Relaxed structures from a DFT study of Zn on Ge's site at the 90° Shockley partial in Ge (Fd-3m)

They can include metastable forms and reference structures, such as a clean host or a free molecule. Learned potentials proposed many of the starting structures, and made any amorphous part.

The defect in the dipole's cell (Ge575Zn), relaxed in r2SCAN:
576
Lattice="19.6782 -19.7375 0.0104 21.9969 19.7375 -0.0297 0 0 16.0607" pbc="T T T"
Ge 20.501 -16.854 0.015
Ge 22.783 -16.016 0.014
Ge 15.729 -13.572 0.011
Ge 22.693 -13.556 0.009
Ge 18.047 -12.741 0.013
Ge 24.973 -12.687 0.007
Ge 11.005 -10.307 0.014
Ge 18.018 -10.271 0.009
Ge 24.948 -10.242 0.003
Ge 20.34 -9.45 0.007
Ge 20.374 -6.986 0.008
Ge 15.729 -6.161 0.002
Ge 22.697 -6.161 0.003
Ge 29.581 -6.166 0.013
Ge 8.614 -6.147 0.007
Ge 15.834 -3.689 0.003
Ge 22.808 -3.699 0.006
Ge 29.617 -3.715 0.009
Ge 3.831 -2.877 0.019
Ge 18.207 -2.88 0.002
Ge 25.139 -2.874 -0.007
Ge 18.522 -0.426 0.008
Ge 1.128 0.415 0.031
Ge 20.857 0.415 -0.011
Ge 35.514 2.8 0.001
Ge 7.671 2.923 -0.005
Ge 21.155 2.868 0
Ge 14.358 3.022 0.014
Ge 30.604 3.563 0.03
Ge 23.502 3.697 -0.002
Ge 37.815 3.696 -0.004
Ge 16.661 3.764 0.002
Ge 30.644 6.072 0.01
Ge 16.723 6.202 0.004
Ge 23.612 6.16 -0.002
Ge 32.992 6.92 -0.014
Ge 19.03 7.004 -0.003
Ge 25.954 6.969 -0.001
Ge 25.985 9.44 -0.004
Ge 19.05 9.453 -0.001
Ge 14.462 10.252 0.02
Ge 21.354 10.28 -0.008
Ge 28.318 10.253 0.004
Ge 21.317 12.738 -0.011
Ge 28.293 12.735 -0.008
Ge 16.727 13.503 -0.014
Ge 23.623 13.563 -0.013
Ge 23.524 16.025 -0.015
Ge 18.905 16.828 -0.013
Ge 31.936 -2.965 0.134
Ge 3.493 -0.412 0.081
Ge 7.949 0.452 0.071
Ge 14.437 12.688 0.05
Ge 13.922 0.643 0.273
Ge 32.52 -0.626 0.74
Ge 11.601 0.652 1.303
Ge 34.822 -0.636 1.759
Ge 11.04 3.006 1.842
Ge 12.197 -6.086 1.943
Ge 12.234 -3.578 1.876
Ge 8.716 7.073 1.939
Ge 17.043 -16.857 2.021
Ge 19.337 -16.016 2.024
Ge 19.231 -13.557 2.017
Ge 26.123 -13.521 1.998
Ge 14.499 -12.801 2.017
Ge 21.534 -12.73 2.015
Ge 14.499 -10.303 2.01
Ge 21.501 -10.271 2.011
Ge 28.377 -10.241 1.981
Ge 16.837 -9.466 2.018
Ge 30.691 -9.484 2.001
Ge 9.838 -9.443 2.023
Ge 23.804 -9.435 2.012
Ge 30.683 -7.063 2.003
Ge 16.873 -6.985 2.022
Ge 23.835 -6.982 2.01
Ge 9.844 -6.931 2.01
Ge 19.217 -6.171 2.017
Ge 26.144 -6.163 2.001
Ge 5.035 -3.688 2.032
Ge 19.327 -3.702 2.022
Ge 26.238 -3.708 2.005
Ge 35.233 -3.03 2.015
Ge 21.675 -2.876 2.011
Ge 28.552 -2.908 2.036
Ge 7.357 -2.827 2.042
Ge 14.677 -2.816 1.988
Ge 21.951 -0.419 2
Ge 28.787 -0.441 1.958
Ge 17.489 0.421 2.038
Ge 24.314 0.407 1.952
Ge 39.377 0.417 1.99
Ge 4.262 2.889 2.014
Ge 17.719 2.88 2.013
Ge 24.65 2.859 1.999
Ge 34.164 3.517 1.997
Ge 27.043 3.649 1.997
Ge 20.041 3.702 2.009
Ge 6.507 3.772 1.98
Ge 13.271 3.9 1.995
Ge 34.155 6.042 1.991
Ge 27.124 6.129 2.001
Ge 20.148 6.161 2.005
Ge 13.298 6.308 2.008
Ge 29.488 6.915 2.033
Ge 15.61 7.032 2.012
Ge 22.468 6.992 2.003
Ge 29.507 9.422 2.011
Ge 15.614 9.462 2.022
Ge 22.502 9.455 2.002
Ge 17.909 10.277 2.007
Ge 24.824 10.278 2
Ge 17.871 12.721 2.006
Ge 24.798 12.746 1.998
Ge 20.158 13.552 2.001
Ge 27.118 13.579 1.999
Ge 20.058 16.003 1.994
Ge 22.337 16.845 1.993
Ge 22.023 19.308 2.003
Ge 32.974 -6.278 2.092
Ge 32.958 -3.851 2.145
Ge 15.174 -0.382 2.083
Ge 4.669 0.436 2.087
Ge 31.7 2.755 2.107
Ge 7.082 -0.354 2.196
Ge 31.084 0.347 2.429
Ge 11.739 -0.354 3.606
Ge 35.79 0.352 3.838
Ge 11.129 -2.764 3.91
Ge 38.193 -0.438 3.944
Ge 27.662 0.376 3.949
Ge 9.885 3.857 3.863
Ge 9.871 6.282 3.923
Ge 20.511 -16.85 4.031
Ge 22.79 -16.009 4.032
Ge 15.725 -13.585 4.019
Ge 22.689 -13.556 4.023
Ge 18.045 -12.75 4.022
Ge 24.976 -12.724 4.017
Ge 11.005 -10.309 4.026
Ge 18.02 -10.282 4.021
Ge 24.938 -10.279 4.015
Ge 20.341 -9.459 4.019
Ge 27.231 -9.46 3.997
Ge 13.332 -9.433 4.008
Ge 20.376 -6.995 4.018
Ge 27.234 -7.03 4.008
Ge 13.351 -6.927 3.986
Ge 29.545 -6.299 4.01
Ge 22.696 -6.164 4.017
Ge 8.683 -6.058 4.029
Ge 15.711 -6.132 4.026
Ge 29.569 -3.892 4.024
Ge 36.342 -3.78 4.045
Ge 22.802 -3.706 4.014
Ge 15.787 -3.649 4.035
Ge 8.671 -3.534 4.023
Ge 3.805 -2.888 4.03
Ge 18.181 -2.864 4.031
Ge 25.125 -2.883 4.01
Ge 3.477 -0.423 4.038
Ge 25.344 -0.423 3.99
Ge 1.151 0.424 4.013
Ge 20.858 0.416 4.039
Ge 28.159 2.811 4.039
Ge 35.486 2.821 3.979
Ge 14.293 2.912 3.98
Ge 21.161 2.871 4.015
Ge 7.618 3.019 4.014
Ge 16.607 3.708 4.016
Ge 23.509 3.699 4.006
Ge 37.807 3.683 3.988
Ge 16.702 6.162 4.017
Ge 23.621 6.167 4.007
Ge 32.995 6.918 4.009
Ge 19.012 6.98 4.011
Ge 25.964 6.983 4.004
Ge 12.159 7.075 4.013
Ge 19.042 9.432 4.009
Ge 12.152 9.496 4.019
Ge 26.001 9.462 4.004
Ge 14.468 10.245 4.036
Ge 21.345 10.267 4.011
Ge 28.34 10.295 4.008
Ge 21.312 12.725 4.008
Ge 28.339 12.792 4.002
Ge 16.725 13.516 4.025
Ge 23.613 13.552 4.004
Ge 23.508 16.01 4
Ge 18.907 16.843 3.999
Ge 18.491 -0.409 4.089
Ge 14.032 0.448 4.064
Ge 30.604 3.571 4.143
Ge 30.64 6.077 4.076
Ge 14.45 12.669 4.067
Ge 31.803 -3.004 4.171
Ge 8.046 0.63 4.299
Ge 31.224 -0.654 4.721
Ge 10.357 0.641 5.341
Ge 28.908 -0.642 5.766
Ge 34.902 -0.454 5.945
Ge 39.358 0.409 5.949
Ge 10.922 2.984 5.871
Ge 17.015 -16.865 6.033
Ge 19.318 -16.029 6.036
Ge 19.22 -13.567 6.034
Ge 26.12 -13.506 6.039
Ge 14.549 -12.746 6.027
Ge 21.525 -12.741 6.032
Ge 14.525 -10.266 6.014
Ge 21.49 -10.283 6.03
Ge 28.383 -10.251 6.001
Ge 23.793 -9.455 6.022
Ge 30.684 -9.455 6.035
Ge 9.837 -9.447 6.034
Ge 16.857 -9.448 6.025
Ge 16.89 -6.977 6.023
Ge 23.816 -7.006 6.025
Ge 30.679 -7.032 6.043
Ge 9.844 -6.94 6.032
Ge 19.231 -6.167 6.025
Ge 26.121 -6.201 6.018
Ge 12.191 -6.092 6.009
Ge 26.183 -3.763 6.023
Ge 5.019 -3.71 6.028
Ge 19.342 -3.705 6.025
Ge 12.221 -3.588 5.984
Ge 28.487 -3.024 6.012
Ge 21.688 -2.874 6.024
Ge 35.173 -2.926 6.024
Ge 7.321 -2.823 6.02
Ge 21.977 -0.42 6.033
Ge 24.308 0.422 6.017
Ge 4.267 2.902 6.029
Ge 17.704 2.873 6.028
Ge 24.633 2.875 6.022
Ge 13.231 3.747 5.997
Ge 20.036 3.696 6.022
Ge 27.006 3.684 6.024
Ge 34.309 3.657 6.023
Ge 6.518 3.795 6.043
Ge 34.227 6.135 6.013
Ge 13.267 6.194 6.006
Ge 20.144 6.158 6.02
Ge 27.109 6.155 6.02
Ge 15.577 6.985 6.024
Ge 22.469 6.982 6.017
Ge 29.461 6.967 6.046
Ge 8.73 7.052 5.957
Ge 15.599 9.425 6.036
Ge 22.502 9.445 6.016
Ge 29.496 9.454 6.024
Ge 17.901 10.243 6.018
Ge 24.823 10.265 6.015
Ge 17.876 12.686 6.015
Ge 24.792 12.733 6.01
Ge 20.155 13.553 6.012
Ge 27.111 13.56 6.01
Ge 20.064 16.013 6.009
Ge 22.345 16.85 6.008
Ge 22.042 19.319 5.986
Ge 32.982 -6.267 6.079
Ge 32.952 -3.843 6.135
Ge 14.632 -2.815 6.068
Ge 6.802 -0.383 6.13
Ge 4.499 0.433 6.069
Ge 17.314 0.428 6.099
Ge 31.983 2.793 6.129
Ge 14.889 -0.345 6.203
Ge 32.623 0.376 6.412
Ge 10.227 -0.388 7.62
Ge 10.854 -2.802 7.917
Ge 27.933 0.34 7.867
Ge 36.031 0.37 7.933
Ge 9.888 3.845 7.911
Ge 20.5 -16.854 8.047
Ge 22.783 -16.016 8.045
Ge 15.731 -13.568 8.042
Ge 22.692 -13.556 8.04
Ge 18.049 -12.738 8.043
Ge 24.971 -12.689 8.037
Ge 11.008 -10.299 8.044
Ge 18.019 -10.269 8.04
Ge 24.946 -10.245 8.034
Ge 13.343 -9.456 8.023
Ge 20.341 -9.449 8.038
Ge 27.247 -9.427 8.009
Ge 13.377 -6.966 8
Ge 20.375 -6.985 8.039
Ge 27.269 -6.985 8.026
Ge 15.73 -6.159 8.033
Ge 22.699 -6.16 8.035
Ge 29.576 -6.183 8.047
Ge 8.615 -6.147 8.038
Ge 36.325 -3.796 8.009
Ge 8.531 -3.668 8.029
Ge 15.834 -3.688 8.034
Ge 22.808 -3.697 8.036
Ge 18.207 -2.879 8.034
Ge 25.14 -2.873 8.03
Ge 18.52 -0.426 8.04
Ge 25.512 -0.426 7.957
Ge 38.338 -0.437 7.987
Ge 20.854 0.415 8.024
Ge 28.209 2.81 7.986
Ge 35.518 2.813 8.035
Ge 7.671 2.922 8.026
Ge 21.154 2.869 8.032
Ge 14.357 3.023 8.045
Ge 23.502 3.697 8.033
Ge 37.821 3.7 8.025
Ge 16.66 3.765 8.034
Ge 30.646 6.091 8.031
Ge 16.723 6.203 8.035
Ge 23.612 6.161 8.029
Ge 9.864 6.269 7.966
Ge 32.996 6.932 8.017
Ge 12.162 7.044 8.009
Ge 19.029 7.005 8.029
Ge 25.953 6.97 8.033
Ge 25.985 9.441 8.027
Ge 12.157 9.469 8.018
Ge 19.051 9.453 8.031
Ge 14.465 10.244 8.043
Ge 21.354 10.28 8.023
Ge 28.318 10.257 8.038
Ge 21.318 12.739 8.021
Ge 28.292 12.737 8.025
Ge 16.726 13.505 8.009
Ge 23.623 13.564 8.019
Ge 23.526 16.026 8.018
Ge 18.899 16.832 8.011
Ge 29.614 -3.737 8.062
Ge 3.833 -2.877 8.051
Ge 3.493 -0.412 8.115
Ge 1.127 0.415 8.066
Ge 7.949 0.451 8.102
Ge 30.62 3.592 8.059
Ge 14.441 12.674 8.069
Ge 31.929 -2.986 8.178
Ge 13.922 0.644 8.305
Ge 32.45 -0.626 8.682
Ge 11.601 0.653 9.335
Ge 34.766 -0.641 9.751
Ge 12.234 -3.578 9.907
Ge 11.04 3.006 9.873
Ge 19.229 -13.558 10.049
Ge 26.122 -13.519 10.029
Ge 14.499 -12.799 10.047
Ge 21.533 -12.731 10.046
Ge 14.5 -10.3 10.039
Ge 21.501 -10.271 10.043
Ge 28.376 -10.239 10.013
Ge 16.838 -9.464 10.049
Ge 30.688 -9.479 10.035
Ge 23.805 -9.434 10.043
Ge 30.68 -7.054 10.046
Ge 23.836 -6.981 10.043
Ge 9.845 -6.932 10.042
Ge 19.219 -6.17 10.048
Ge 26.146 -6.158 10.035
Ge 12.197 -6.086 9.974
Ge 26.249 -3.703 10.04
Ge 35.214 -3.03 10.031
Ge 21.679 -2.875 10.043
Ge 14.677 -2.816 10.019
Ge 21.97 -0.42 10.023
Ge 28.836 -0.426 9.988
Ge 24.344 0.4 9.977
Ge 39.356 0.413 10.024
Ge 4.263 2.89 10.046
Ge 17.719 2.881 10.044
Ge 24.663 2.855 10.026
Ge 34.156 3.524 10.023
Ge 27.059 3.635 10.026
Ge 20.042 3.703 10.041
Ge 6.508 3.773 10.01
Ge 13.27 3.9 10.027
Ge 34.157 6.046 10.02
Ge 27.13 6.119 10.026
Ge 20.148 6.161 10.036
Ge 13.299 6.309 10.04
Ge 15.61 7.035 10.044
Ge 22.469 6.991 10.035
Ge 8.716 7.073 9.969
Ge 29.508 9.418 10.042
Ge 22.502 9.454 10.033
Ge 17.908 10.28 10.037
Ge 24.824 10.278 10.032
Ge 17.866 12.726 10.034
Ge 24.798 12.746 10.03
Ge 20.155 13.555 10.029
Ge 27.119 13.577 10.032
Ge 20.052 16.008 10.021
Ge 22.333 16.847 10.023
Ge 22.01 19.31 10.035
Ge 17.037 -16.858 10.055
Ge 19.334 -16.018 10.056
Ge 9.839 -9.444 10.055
Ge 16.875 -6.983 10.052
Ge 32.982 -6.3 10.105
Ge 5.036 -3.689 10.065
Ge 19.329 -3.701 10.052
Ge 28.559 -2.89 10.079
Ge 7.358 -2.827 10.073
Ge 15.175 -0.382 10.115
Ge 4.669 0.436 10.119
Ge 17.489 0.422 10.07
Ge 31.71 2.731 10.104
Ge 29.493 6.91 10.064
Ge 15.613 9.465 10.052
Ge 32.952 -3.884 10.187
Ge 7.083 -0.355 10.227
Ge 31.139 0.318 10.472
Ge 11.74 -0.354 11.637
Ge 11.129 -2.765 11.941
Ge 35.725 0.33 11.869
Ge 9.886 3.858 11.895
Ge 24.98 -12.717 12.047
Ge 24.944 -10.268 12.046
Ge 13.332 -9.436 12.039
Ge 27.241 -9.443 12.028
Ge 20.376 -6.996 12.049
Ge 27.25 -7.007 12.042
Ge 13.351 -6.928 12.016
Ge 22.696 -6.164 12.049
Ge 29.558 -6.242 12.047
Ge 22.809 -3.705 12.046
Ge 25.132 -2.881 12.045
Ge 25.379 -0.425 12.015
Ge 38.151 -0.442 11.973
Ge 27.707 0.346 12.012
Ge 1.146 0.424 12.043
Ge 35.466 2.808 12.008
Ge 14.294 2.912 12.011
Ge 21.167 2.869 12.044
Ge 7.619 3.022 12.044
Ge 16.607 3.711 12.048
Ge 23.517 3.693 12.033
Ge 37.793 3.674 12.02
Ge 16.701 6.166 12.049
Ge 23.624 6.162 12.036
Ge 9.871 6.284 11.954
Ge 32.993 6.91 12.039
Ge 19.012 6.982 12.042
Ge 25.97 6.975 12.031
Ge 12.16 7.077 12.044
Ge 19.04 9.435 12.04
Ge 12.152 9.501 12.05
Ge 26.003 9.456 12.033
Ge 21.344 10.268 12.041
Ge 28.343 10.288 12.041
Ge 21.308 12.727 12.037
Ge 28.34 12.787 12.034
Ge 23.612 13.552 12.035
Ge 23.504 16.012 12.029
Ge 18.899 16.845 12.026
Ge 20.51 -16.848 12.063
Ge 22.791 -16.006 12.062
Ge 15.718 -13.591 12.051
Ge 22.69 -13.552 12.054
Ge 18.04 -12.755 12.054
Ge 11.006 -10.314 12.057
Ge 18.017 -10.285 12.051
Ge 20.34 -9.46 12.05
Ge 8.683 -6.06 12.06
Ge 15.712 -6.133 12.057
Ge 29.628 -3.817 12.072
Ge 36.328 -3.771 12.071
Ge 15.789 -3.649 12.065
Ge 8.671 -3.536 12.054
Ge 3.803 -2.887 12.061
Ge 18.183 -2.865 12.061
Ge 3.473 -0.421 12.067
Ge 18.5 -0.41 12.117
Ge 14.032 0.448 12.095
Ge 20.872 0.413 12.065
Ge 28.174 2.791 12.066
Ge 30.646 6.052 12.1
Ge 14.469 10.247 12.068
Ge 14.446 12.674 12.097
Ge 16.721 13.523 12.052
Ge 31.876 -2.92 12.16
Ge 30.62 3.536 12.16
Ge 8.047 0.632 12.329
Zn 31.268 -0.609 12.716
Ge 10.358 0.642 13.371
Ge 29.013 -0.539 13.878
Ge 10.923 2.984 13.902
Ge 14.52 -10.273 14.045
Ge 28.385 -10.244 14.031
Ge 26.123 -6.185 14.048
Ge 12.191 -6.095 14.039
Ge 12.221 -3.589 14.015
Ge 28.497 -2.922 14.039
Ge 7.32 -2.822 14.049
Ge 34.852 -0.46 14.007
Ge 24.324 0.415 14.042
Ge 39.341 0.403 13.975
Ge 13.233 3.747 14.027
Ge 20.039 3.694 14.049
Ge 27.013 3.676 14.045
Ge 27.111 6.147 14.049
Ge 34.216 6.113 14.043
Ge 13.268 6.195 14.036
Ge 20.146 6.158 14.049
Ge 22.471 6.98 14.045
Ge 8.732 7.057 13.988
Ge 22.502 9.445 14.045
Ge 17.9 10.246 14.049
Ge 24.824 10.263 14.043
Ge 17.87 12.69 14.044
Ge 24.792 12.732 14.039
Ge 20.151 13.554 14.042
Ge 27.111 13.559 14.039
Ge 20.057 16.012 14.037
Ge 22.34 16.851 14.037
Ge 22.032 19.319 14.013
Ge 17.007 -16.869 14.063
Ge 19.312 -16.032 14.067
Ge 19.218 -13.57 14.064
Ge 26.122 -13.502 14.07
Ge 14.539 -12.758 14.059
Ge 21.524 -12.742 14.063
Ge 21.49 -10.284 14.06
Ge 9.837 -9.453 14.065
Ge 16.853 -9.453 14.056
Ge 23.794 -9.452 14.053
Ge 30.686 -9.445 14.064
Ge 16.888 -6.98 14.053
Ge 23.82 -7.003 14.056
Ge 30.682 -7.015 14.069
Ge 9.844 -6.944 14.063
Ge 32.987 -6.259 14.116
Ge 19.229 -6.169 14.055
Ge 32.946 -3.83 14.134
Ge 5.018 -3.71 14.057
Ge 19.343 -3.705 14.055
Ge 26.213 -3.749 14.053
Ge 21.691 -2.875 14.054
Ge 35.179 -2.926 14.065
Ge 14.632 -2.816 14.098
Ge 21.988 -0.421 14.062
Ge 4.5 0.434 14.098
Ge 17.319 0.427 14.126
Ge 4.269 2.904 14.059
Ge 17.706 2.873 14.057
Ge 24.639 2.869 14.05
Ge 34.284 3.623 14.056
Ge 6.52 3.797 14.073
Ge 29.468 6.945 14.074
Ge 15.577 6.99 14.057
Ge 15.597 9.432 14.071
Ge 29.499 9.439 14.055
Ge 6.802 -0.382 14.158
Ge 14.893 -0.346 14.233
Ge 31.961 2.731 14.168
Ge 32.543 0.288 14.518
Ge 10.226 -0.388 15.649
Ge 10.854 -2.803 15.947
Ge 27.889 0.345 15.895
Ge 9.889 3.846 15.941
Ge 27.25 -9.42 16.04
Ge 13.376 -6.969 16.031
Ge 36.33 -3.8 16.043
Ge 25.49 -0.425 16.013
Ge 38.346 -0.444 16.024
Ge 36.04 0.363 15.961
Ge 28.185 2.807 16.029
Ge 9.864 6.271 15.996
Ge 12.163 7.044 16.037
Ge 12.158 9.47 16.044
Ge 13.341 -9.461 16.054
Ge 27.275 -6.977 16.052
Ge 8.53 -3.667 16.058
